Crystal record: Cs2NaP (P63/mmc)

Cs2NaP was derived from Rb2NaP (P63/mmc; itself a constructed crystal) by replacing Rb by Cs.

Method
Structure relaxed by r2SCAN in our DFT code. Also run on that structure: G0W0@PBE (VASP). Relaxed separately: PBEsol (our DFT code) and the machine-learned potential SevenNet-l3i5.

Computing times, on virtual CPUs of a shared AMD EPYC server
Method | k-points | One run
r2SCAN (our DFT code) | 6×6×2 | 26 s on 1 CPU
r2SCAN (GPAW) | 6×6×2 | not given
PBEsol (our DFT code) | 6×6×2 | 16 s on 1 CPU
rSCAN (GPAW) | 6×6×2 | not given
G0W0@PBE (VASP) | 3×3×1 | not given
evGW0@r2SCAN (VASP) | 3×3×1 | not given
SevenNet-l3i5 | n/a | under 1 s on 1 CPU
One run is the wall time to compute the 8-atom cell from scratch, at fixed geometry with those k-points, plus any analysis of its bands, orbitals and charges, which differs between methods.

The G0W0@PBE gap is rough, as its basis and k-mesh aren't fully converged. The formation energy's elemental references include orthorhombic P.

Structure
The crystal is hexagonal, P63/mmc (No. 194), with a = 5.262 Å, c = 13.119 Å. Its sites are Na 2b (0, 0, 1/4); P 2c (1/3, 2/3, 1/4); Cs 4f (2/3, 1/3, 0.0985).

Properties
Band gap (eV): r2SCAN gives 0.73, G0W0@PBE gives 0.91, PBEsol gives 0.46
Formation energy (eV/atom): r2SCAN gives −0.360, PBEsol gives −0.260, SevenNet-l3i5 gives −0.237
Volume per atom (Å³): r2SCAN gives 39.31, PBEsol gives 37.59, SevenNet-l3i5 gives 38.78
Bulk modulus (GPa): PBEsol gives 9, SevenNet-l3i5 gives 16
Harmonic-mean electron mass (m_e): r2SCAN gives 0.204, PBEsol gives 0.166
Harmonic-mean hole mass (m_e): r2SCAN gives 2.61, PBEsol gives 2.26
Shear modulus (GPa): PBEsol gives 6, SevenNet-l3i5 gives 9

In r2SCAN the gap is indirect; the valence edge is mainly P p; the conduction edge is mainly Cs s and P s. The self-consistent evGW0@r2SCAN in the program VASP gives a band gap of 1.09 eV. LDA in the program VASP disagrees on the volume per atom, giving 34.46 Å³. The hybrid HSE06 in our DFT code has no result, as it relaxes the crystal to another structure.

Stability
At 0 K, r2SCAN finds no imaginary vibration at the zone centre.